Relaxed crystal structures

KMnSb (P4/nmm), relaxed in PBE:
{"group": "P4/nmm", "origin": 2, "cell": {"a": 4.603, "c": 8.293}, "sites": [["K", "2c", 0.25, 0.25, 0.3455], ["Mn", "2a", 0.75, 0.25, 0], ["Sb", "2c", 0.25, 0.25, 0.8144]]}

MnNi5Sb2 (P4/nmm), relaxed in PBE:
{"group": "P4/nmm", "origin": 2, "cell": {"a": 3.766, "c": 15.739}, "sites": [["Mn", "2c", 0.25, 0.25, 0.0013], ["Ni", "4f", 0.75, 0.25, 0.1075], ["Ni", "2b", 0.75, 0.25, 0.5], ["Ni", "2c", 0.25, 0.25, 0.2174], ["Sb", "2c", 0.25, 0.25, 0.3817], ["Ni", "2c", 0.25, 0.25, 0.6087], ["Sb", "2c", 0.25, 0.25, 0.7725]]}
